Relaxed surfaces of Ni2AlSi (P21)

Miller indices refer to the conventional cell with roughly a = 4.5 Å, b = 4.5 Å, c = 4.5 Å, beta = 90.2°. A slab's termination, or an adsorbate's site, needn't be the most stable one. Unless it was free, the lattice is the bulk crystal's, which may come from another functional.

A (102) slab (10 Al, 20 Ni and 10 Si atoms), relaxed in r2SCAN:
40
Lattice="4.5362 0 0 0 9.9502 0 0 0 22.6599" pbc="T T F"
Al 1.656 0.123 7.053
Al 3.889 1.756 7.101
Si 0.676 7.383 7.055
Ni 1.634 2.554 7.242
Ni 0.641 5.08 7.294
Si 2.978 4.322 7.44
Ni 2.902 6.62 7.388
Ni 3.944 9.214 7.591
Si 0.647 3.422 9.014
Ni 1.616 8.534 9.008
Ni 0.64 1.068 9.198
Al 1.582 6.049 9.258
Ni 2.927 2.652 9.418
Al 3.857 7.625 9.353
Si 2.98 0.343 9.479
Ni 3.843 5.175 9.642
Si 0.692 9.353 11.005
Ni 1.558 4.503 11.092
Al 1.545 2.03 11.234
Ni 0.618 6.993 11.298
Al 3.814 3.612 11.425
Ni 2.886 8.6 11.362
Ni 3.826 1.139 11.568
Si 2.961 6.24 11.655
Ni 1.575 0.467 13.018
Ni 0.659 2.99 13.241
Si 0.712 5.3 13.18
Al 1.589 7.968 13.307
Al 3.85 9.544 13.402
Ni 2.908 4.575 13.462
Si 2.915 2.22 13.646
Ni 3.884 7.058 13.651
Ni 1.676 6.378 15.069
Si 0.71 1.32 15.22
Ni 0.634 8.973 15.272
Ni 2.909 0.563 15.366
Ni 3.902 3.089 15.418
Al 1.621 3.887 15.559
Al 3.924 5.52 15.606
Si 2.944 8.21 15.605

A (102) slab with H added as an adsorbate (20 Al, 1 H, 40 Ni and 20 Si atoms), relaxed in r2SCAN with the first 40 atoms held:
81
Lattice="9.0723 0 0 0 9.9502 0 0 0 22.6599" pbc="T T F"
Al 1.656 0.123 5.803
Al 6.193 0.123 5.803
Si 0.676 7.383 5.805
Si 5.212 7.383 5.805
Al 3.889 1.756 5.851
Al 8.425 1.756 5.851
Ni 1.634 2.554 5.992
Ni 6.17 2.554 5.992
Ni 0.641 5.08 6.044
Ni 5.177 5.08 6.044
Ni 2.902 6.62 6.138
Ni 7.438 6.62 6.138
Si 2.978 4.322 6.19
Si 7.514 4.322 6.19
Ni 3.944 9.214 6.341
Ni 8.48 9.214 6.341
Si 0.647 3.422 7.764
Si 5.183 3.422 7.764
Ni 1.616 8.534 7.758
Ni 6.152 8.534 7.758
Ni 0.64 1.068 7.948
Ni 5.177 1.068 7.948
Al 1.582 6.049 8.008
Al 6.118 6.049 8.008
Al 3.857 7.625 8.103
Al 8.393 7.625 8.103
Si 2.98 0.343 8.229
Si 7.516 0.343 8.229
Ni 2.927 2.652 8.168
Ni 7.463 2.652 8.168
Ni 3.843 5.175 8.392
Ni 8.379 5.175 8.392
Ni 1.558 4.503 9.842
Ni 6.094 4.503 9.842
Si 0.692 9.353 9.755
Si 5.229 9.353 9.755
Al 1.545 2.03 9.984
Al 6.082 2.03 9.984
Ni 0.618 6.993 10.048
Ni 5.154 6.993 10.048
Ni 2.884 8.6 10.109
Ni 7.421 8.601 10.109
Al 3.816 3.609 10.178
Al 8.352 3.613 10.177
Ni 3.825 1.139 10.319
Ni 8.364 1.144 10.314
Si 2.962 6.239 10.407
Si 7.493 6.241 10.396
Ni 1.574 0.471 11.766
Ni 6.109 0.461 11.76
Si 0.714 5.309 11.911
Si 5.246 5.304 11.915
Ni 0.629 2.991 12.033
Ni 5.203 2.99 12.002
Al 1.59 7.968 12.055
Al 6.122 7.964 12.055
Al 3.849 9.532 12.147
Al 8.39 9.538 12.14
Ni 2.907 4.566 12.219
Ni 7.438 4.568 12.222
Si 2.915 2.216 12.4
Si 7.454 2.211 12.385
Ni 3.884 7.049 12.41
Ni 8.414 7.067 12.37
Ni 1.681 6.368 13.811
Ni 6.22 6.357 13.819
Si 5.207 1.281 13.938
Si 0.706 1.308 13.955
Ni 0.623 8.964 14.022
Ni 5.162 8.951 14.026
Ni 2.897 0.542 14.113
Ni 7.436 0.537 14.097
Ni 3.907 3.074 14.181
Ni 8.411 3.083 14.234
Al 1.627 3.892 14.327
Al 6.141 3.908 14.312
Al 8.484 5.562 14.324
Al 3.921 5.512 14.369
Si 2.935 8.193 14.359
Si 7.473 8.189 14.355
H 7.454 3.221 15.431

A (102) slab with H added as an adsorbate (20 Al, 1 H, 40 Ni and 20 Si atoms), relaxed in r2SCAN with the first 40 atoms held:
81
Lattice="9.0723 0 0 0 9.9502 0 0 0 22.6599" pbc="T T F"
Al 1.656 0.123 5.803
Al 6.193 0.123 5.803
Si 0.676 7.383 5.805
Si 5.212 7.383 5.805
Al 3.889 1.756 5.851
Al 8.425 1.756 5.851
Ni 1.634 2.554 5.992
Ni 6.17 2.554 5.992
Ni 0.641 5.08 6.044
Ni 5.177 5.08 6.044
Ni 2.902 6.62 6.138
Ni 7.438 6.62 6.138
Si 2.978 4.322 6.19
Si 7.514 4.322 6.19
Ni 3.944 9.214 6.341
Ni 8.48 9.214 6.341
Si 0.647 3.422 7.764
Si 5.183 3.422 7.764
Ni 1.616 8.534 7.758
Ni 6.152 8.534 7.758
Ni 0.64 1.068 7.948
Ni 5.177 1.068 7.948
Al 1.582 6.049 8.008
Al 6.118 6.049 8.008
Al 3.857 7.625 8.103
Al 8.393 7.625 8.103
Si 2.98 0.343 8.229
Si 7.516 0.343 8.229
Ni 2.927 2.652 8.168
Ni 7.463 2.652 8.168
Ni 3.843 5.175 8.392
Ni 8.379 5.175 8.392
Ni 1.558 4.503 9.842
Ni 6.094 4.503 9.842
Si 0.692 9.353 9.755
Si 5.229 9.353 9.755
Al 1.545 2.03 9.984
Al 6.082 2.03 9.984
Ni 0.618 6.993 10.048
Ni 5.154 6.993 10.048
Ni 2.884 8.604 10.114
Ni 7.417 8.6 10.107
Al 3.82 3.619 10.166
Al 8.353 3.612 10.181
Ni 3.828 1.143 10.309
Ni 8.366 1.14 10.326
Si 2.958 6.243 10.405
Si 7.495 6.239 10.406
Ni 1.569 0.47 11.784
Ni 6.111 0.466 11.76
Si 0.707 5.306 11.921
Si 5.247 5.316 11.916
Ni 0.675 2.986 12.009
Ni 5.181 2.999 12.011
Al 1.584 7.963 12.056
Al 6.118 7.968 12.057
Al 8.38 9.52 12.143
Ni 2.903 4.567 12.22
Ni 7.439 4.569 12.219
Al 3.843 9.549 12.159
Si 2.942 2.22 12.314
Si 7.45 2.216 12.393
Ni 8.413 7.049 12.407
Ni 3.874 7.065 12.405
Ni 1.678 6.379 13.828
Ni 6.198 6.372 13.815
Si 0.625 1.283 13.938
Si 5.278 1.319 13.931
Ni 0.623 8.96 14.028
Ni 5.162 8.983 14.022
Ni 7.438 0.531 14.11
Ni 2.876 0.621 14.137
Ni 3.856 3.042 14.186
Ni 8.43 3.093 14.173
Al 1.594 3.918 14.298
Al 6.142 3.895 14.317
Al 3.925 5.517 14.348
Al 8.444 5.524 14.37
Si 2.932 8.234 14.353
Si 7.468 8.188 14.363
H 2.792 2.299 15.05
